Relaxed structures: I4/mcm Ta2B(101) on Pnma YScO3(001)

2 cells of Ta2B(101) on 1 of YScO3(001), with [010] along [100]; the film is strained by +4.6% and −0.9% in the plane and −0.8% along its normal. The learned potential PET-MAD placed the film on the substrate, for up to three pairs of terminations. DFT then relaxed up to 6 Å on each side of the interface, with the rest of the substrate held and the rest of the film rigid, and the same atoms of each slab alone.

The interface (14 B, 42 O, 14 Sc, 28 Ta and 14 Y atoms), relaxed in r2SCAN+rVV10:
112
Lattice="5.7148 0 0 0 7.8883 0 0 0 44.8" pbc="T T F"
O 2.092 0.181 6.863
O 2.09 3.762 6.859
O 0.326 5.915 7.128
Y 3.076 1.974 7.6
Sc 0.224 3.983 7.644
Y 2.609 5.918 7.631
Sc 0.224 7.848 7.649
O 5.346 1.972 7.895
O 4.062 4.486 8.716
O 4.067 7.343 8.718
O 1.082 4.363 9.406
O 1.086 7.458 9.406
O 2.532 1.971 9.674
Y 5.357 5.912 10.185
Sc 2.9 3.961 10.351
Sc 2.902 7.87 10.352
Y 0.382 1.973 10.461
O 3.196 5.916 11.053
O 4.611 0.572 11.391
O 4.612 3.376 11.39
O 1.756 0.532 12.024
O 1.756 3.413 12.024
O 0.326 5.916 12.347
Y 3.221 1.972 12.946
Sc 0 0 13.049
Sc 0 3.944 13.049
Y 2.494 5.916 13.151
O 5.389 1.972 13.751
O 3.959 4.476 14.074
O 3.959 7.357 14.074
O 1.102 4.476 14.732
O 1.102 7.357 14.732
O 2.531 1.972 15.055
Y 5.351 5.916 15.655
Sc 2.857 0 15.757
Sc 2.857 3.944 15.757
Y 0.364 1.972 15.86
O 3.183 5.916 16.459
O 4.613 0.532 16.782
O 4.613 3.413 16.782
O 1.756 0.532 17.44
O 1.756 3.413 17.44
O 0.326 5.916 17.764
Y 3.221 1.972 18.363
Sc 0 0 18.466
Sc 0 3.944 18.466
Y 2.494 5.916 18.568
O 5.389 1.972 19.168
O 3.959 4.476 19.491
O 3.959 7.357 19.491
O 1.131 4.451 20.142
O 1.141 7.341 20.131
O 2.553 1.978 20.485
Y 5.341 5.889 21.034
Sc 2.879 0.039 21.171
Y 0.393 2.052 21.209
Sc 2.873 3.926 21.261
O 3.187 5.938 21.88
O 4.743 0.468 22.01
O 4.751 3.585 22.056
O 1.636 3.335 22.85
O 1.81 0.401 22.974
O 0.285 5.928 23.29
Sc 5.586 0.031 23.699
Sc 5.578 3.962 23.823
Y 2.448 6.167 23.943
Y 2.466 1.965 24.501
O 3.629 4.281 24.545
O 0.226 1.963 24.817
O 3.968 7.774 25.021
Ta 0.141 0.404 26.465
Ta 3.178 4.333 26.458
B 1.241 5.896 26.834
Ta 3.05 7.403 26.892
B 4.042 2.2 27.046
Ta 0.284 3.425 26.979
Ta 2.119 1.883 28.212
Ta 4.949 5.832 28.22
B 1.185 7.287 28.392
B 4.073 3.383 28.469
Ta 5.055 1.134 28.853
Ta 2.168 5.108 28.917
Ta 3.08 7.527 30.048
Ta 0.221 3.574 30.057
B 1.215 1.268 30.425
B 4.074 5.232 30.442
Ta 3.107 2.818 30.69
Ta 0.249 6.765 30.66
Ta 4.997 1.254 31.907
Ta 2.139 5.198 31.907
B 1.182 2.856 32.22
B 4.04 6.8 32.22
Ta 2.136 0.509 32.528
Ta 4.993 4.453 32.528
Ta 3.121 2.868 33.763
Ta 0.264 6.812 33.763
B 4.068 0.41 33.95
B 1.211 4.354 33.95
Ta 0.203 2.12 34.385
Ta 3.06 6.064 34.385
Ta 2.222 0.664 35.564
Ta 5.079 4.608 35.564
B 4.071 2.409 36.016
B 1.214 6.353 36.016
Ta 2.097 3.833 36.226
Ta 4.955 7.777 36.226
Ta 0.213 2.187 37.436
Ta 3.07 6.131 37.436
B 4.106 3.632 37.484
B 1.248 7.576 37.484
Ta 3.072 1.48 37.94
Ta 0.215 5.424 37.94

The strained slab of I4/mcm Ta2B(101) alone (14 B and 28 Ta atoms), relaxed in r2SCAN+rVV10:
42
Lattice="5.7148 0 0 0 7.8883 0 0 0 25.6" pbc="T T F"
Ta 0.337 0.381 7.074
Ta 3.195 4.324 7.074
B 4.16 2.172 7.535
B 1.302 6.117 7.535
Ta 0.292 3.548 7.619
Ta 3.15 7.492 7.619
Ta 2.178 1.949 8.776
Ta 5.036 5.894 8.776
B 4.135 3.392 9.028
B 1.277 7.336 9.028
Ta 5.13 1.172 9.44
Ta 2.273 5.116 9.44
Ta 0.302 3.622 10.633
Ta 3.159 7.566 10.633
B 1.293 1.316 11.012
B 4.151 5.26 11.012
Ta 3.186 2.864 11.262
Ta 0.329 6.809 11.262
Ta 5.077 1.303 12.492
Ta 2.22 5.247 12.492
B 1.263 2.904 12.805
B 4.12 6.848 12.805
Ta 2.216 0.558 13.113
Ta 5.073 4.502 13.113
Ta 3.202 2.917 14.348
Ta 0.344 6.861 14.348
B 4.149 0.459 14.535
B 1.291 4.403 14.535
Ta 0.283 2.169 14.97
Ta 3.14 6.113 14.97
Ta 2.302 0.713 16.148
Ta 5.159 4.657 16.148
B 4.152 2.458 16.601
B 1.294 6.402 16.601
Ta 2.178 3.882 16.81
Ta 5.035 7.826 16.81
Ta 0.293 2.236 18.021
Ta 3.15 6.18 18.021
B 4.186 3.681 18.068
B 1.329 7.625 18.068
Ta 3.153 1.529 18.524
Ta 0.295 5.473 18.524
